Relaxed crystal structures

KLaTiO4 (P4/nmm), relaxed in r2SCAN+rVV10:
{"group": "P4/nmm", "origin": 2, "cell": {"a": 3.822, "c": 13.424}, "sites": [["K", "2c", 0.25, 0.25, 0.0923], ["La", "2c", 0.25, 0.25, 0.3943], ["Ti", "2c", 0.25, 0.25, 0.7603], ["O", "2c", 0.25, 0.25, 0.5693], ["O", "2c", 0.25, 0.25, 0.8897], ["O", "4f", 0.75, 0.25, 0.2709]]}

TlLaHfO4 (P4/nmm), relaxed in r2SCAN+rVV10:
{"group": "P4/nmm", "origin": 2, "cell": {"a": 3.969, "c": 14.067}, "sites": [["Tl", "2c", 0.25, 0.25, 0.0781], ["La", "2c", 0.25, 0.25, 0.4018], ["Hf", "2c", 0.25, 0.25, 0.748], ["O", "2c", 0.25, 0.25, 0.5648], ["O", "2c", 0.25, 0.25, 0.8849], ["O", "4f", 0.75, 0.25, 0.2895]]}

TlScTiO4 (P4/nmm), relaxed in r2SCAN+rVV10:
{"group": "P4/nmm", "origin": 2, "cell": {"a": 3.697, "c": 13.865}, "sites": [["Tl", "2c", 0.25, 0.25, 0.0963], ["Sc", "2c", 0.25, 0.25, 0.4121], ["Ti", "2c", 0.25, 0.25, 0.7158], ["O", "2c", 0.25, 0.25, 0.5496], ["O", "2c", 0.25, 0.25, 0.8444], ["O", "4f", 0.75, 0.25, 0.318]]}

TlLaZrO4 (P4/nmm), relaxed in r2SCAN+rVV10:
{"group": "P4/nmm", "origin": 2, "cell": {"a": 3.991, "c": 14.032}, "sites": [["Tl", "2c", 0.25, 0.25, 0.0782], ["La", "2c", 0.25, 0.25, 0.4017], ["Zr", "2c", 0.25, 0.25, 0.7497], ["O", "2c", 0.25, 0.25, 0.564], ["O", "2c", 0.25, 0.25, 0.8877], ["O", "4f", 0.75, 0.25, 0.2894]]}

KLaZrO4 (P4/nmm), relaxed in r2SCAN+rVV10:
{"group": "P4/nmm", "origin": 2, "cell": {"a": 3.994, "c": 13.818}, "sites": [["K", "2c", 0.25, 0.25, 0.0839], ["La", "2c", 0.25, 0.25, 0.4001], ["Zr", "2c", 0.25, 0.25, 0.7538], ["O", "2c", 0.25, 0.25, 0.5644], ["O", "2c", 0.25, 0.25, 0.8922], ["O", "4f", 0.75, 0.25, 0.2851]]}
